Relaxed surfaces of LuZrCo2Si2 (P21/m)

Miller indices refer to the conventional cell with roughly a = 6.5 Å, b = 4.0 Å, c = 6.9 Å, beta = 90.2°. A slab's termination, or an adsorbate's site, needn't be the most stable one. Unless it was free, the lattice is the bulk crystal's, which may come from another functional.

A (101) slab (12 Co, 6 Lu, 12 Si and 6 Zr atoms), relaxed in PBEsol:
36
Lattice="3.9352 0 0 0 9.5146 0 0 0 27.671" pbc="T T F"
Lu 0.984 6.387 7.578
Si 0.984 9.27 7.684
Zr 2.951 1.809 7.788
Co 2.951 4.655 8.355
Si 0.984 3.606 8.519
Co 2.951 8.792 8.706
Co 0.984 1.271 9.417
Si 2.951 6.528 9.606
Co 0.984 5.411 10.175
Si 2.951 0.63 10.544
Lu 2.951 3.481 10.617
Zr 0.984 8.201 10.552
Lu 0.984 1.525 12.347
Si 0.984 4.392 12.372
Zr 2.951 6.334 12.404
Co 2.951 9.168 12.763
Si 0.984 8.052 13.337
Co 2.951 3.758 13.463
Co 0.984 5.757 14.208
Si 2.951 1.463 14.334
Co 0.984 0.346 14.908
Zr 0.984 3.18 15.267
Si 2.951 5.122 15.299
Lu 2.951 7.99 15.324
Zr 2.951 1.314 17.119
Lu 0.984 6.033 17.054
Si 0.984 8.885 17.127
Co 2.951 4.103 17.496
Si 0.984 2.986 18.065
Co 2.951 8.243 18.254
Co 0.984 0.723 18.965
Si 2.951 5.908 19.152
Co 0.984 4.859 19.316
Zr 0.984 7.705 19.883
Si 2.951 0.245 19.987
Lu 2.951 3.128 20.093

A (10-1) slab (12 Co, 6 Lu, 12 Si and 6 Zr atoms), relaxed in PBEsol:
36
Lattice="3.9352 0 0 0 9.4926 0 0 0 27.731" pbc="T T F"
Lu 2.951 7.955 7.638
Zr 0.984 3.399 7.738
Si 0.984 0.597 7.758
Co 2.951 5.053 8.348
Si 0.984 6.177 8.562
Co 2.951 1.017 8.745
Co 0.984 8.459 9.434
Si 2.951 3.242 9.616
Co 0.984 4.393 10.124
Lu 0.984 1.553 10.632
Zr 2.951 6.278 10.614
Si 2.951 9.048 10.58
Zr 0.984 8.231 12.34
Si 0.984 5.448 12.364
Lu 2.951 3.467 12.465
Co 2.951 0.607 12.831
Si 0.984 1.709 13.453
Co 2.951 6.062 13.455
Co 0.984 3.984 14.276
Si 2.951 8.337 14.278
Co 0.984 9.439 14.9
Lu 0.984 6.579 15.266
Zr 2.951 1.816 15.391
Si 2.951 4.598 15.367
Zr 0.984 3.768 17.117
Lu 2.951 8.493 17.099
Si 0.984 0.998 17.151
Co 2.951 5.654 17.607
Si 0.984 6.804 18.115
Co 2.951 1.587 18.297
Co 0.984 9.029 18.986
Si 2.951 3.869 19.169
Co 0.984 4.993 19.383
Zr 2.951 6.647 19.993
Si 2.951 9.449 19.973
Lu 0.984 2.092 20.093

A (100) slab (8 Co, 4 Lu, 8 Si and 4 Zr atoms), relaxed in PBEsol:
24
Lattice="3.9352 0 0 0 6.9128 0 0 0 28.2264" pbc="T T F"
Lu 2.951 5.147 7.772
Si 2.951 0.802 8.938
Co 0.984 6.387 8.966
Si 0.984 4.069 9.519
Co 2.951 3.005 9.953
Zr 0.984 1.378 10.737
Zr 2.951 5.562 10.883
Co 0.984 3.895 11.841
Si 2.951 2.698 12.197
Si 0.984 6.231 12.721
Co 2.951 0.468 13.117
Lu 0.984 2.112 14.105
Lu 2.951 4.801 14.121
Co 0.984 6.445 15.109
Si 2.951 0.681 15.505
Si 0.984 4.215 16.029
Co 2.951 3.018 16.385
Zr 0.984 1.351 17.344
Zr 2.951 5.535 17.489
Co 0.984 3.908 18.273
Si 2.951 2.844 18.707
Co 2.951 0.526 19.261
Si 0.984 6.111 19.288
Lu 0.984 1.766 20.455

A (20-1) slab (16 Co, 8 Lu, 16 Si and 8 Zr atoms), relaxed in PBEsol:
48
Lattice="3.9352 0 0 0 15.2729 0 0 0 26.2137" pbc="T T F"
Si 0.984 5.531 7.677
Zr 0.984 2.732 7.904
Co 2.951 4.459 7.958
Lu 0.984 10.807 7.977
Co 0.984 7.811 8.393
Si 2.951 9.032 8.601
Si 0.984 0.128 8.788
Lu 2.951 13.387 9.155
Co 2.951 0.847 9.586
Zr 2.951 6.373 9.551
Si 2.951 3.198 9.747
Co 0.984 4.412 9.852
Co 2.951 10.711 10.446
Zr 0.984 8.827 10.611
Si 0.984 11.977 10.572
Co 0.984 14.423 10.881
Lu 0.984 1.927 11.224
Si 0.984 6.154 11.562
Si 2.951 0.028 11.796
Lu 2.951 4.336 12.324
Co 2.951 7.108 12.351
Si 2.951 9.537 12.389
Zr 2.951 12.644 12.439
Co 0.984 10.775 12.601
Co 2.951 1.727 13.613
Si 0.984 2.965 13.825
Zr 0.984 15.131 13.775
Co 0.984 5.394 13.862
Lu 0.984 8.166 13.889
Si 0.984 12.474 14.418
Si 2.951 6.348 14.652
Lu 2.951 10.575 14.99
Co 2.951 13.352 15.333
Si 2.951 0.525 15.641
Zr 2.951 3.675 15.603
Co 0.984 1.79 15.768
Co 2.951 8.089 16.362
Si 0.984 9.304 16.467
Co 0.984 11.655 16.628
Zr 0.984 6.129 16.662
Lu 0.984 14.387 17.059
Si 2.951 12.374 17.426
Si 0.984 3.47 17.613
Co 2.951 4.691 17.821
Lu 2.951 1.695 18.237
Co 0.984 8.043 18.256
Zr 2.951 9.77 18.31
Si 2.951 6.971 18.536
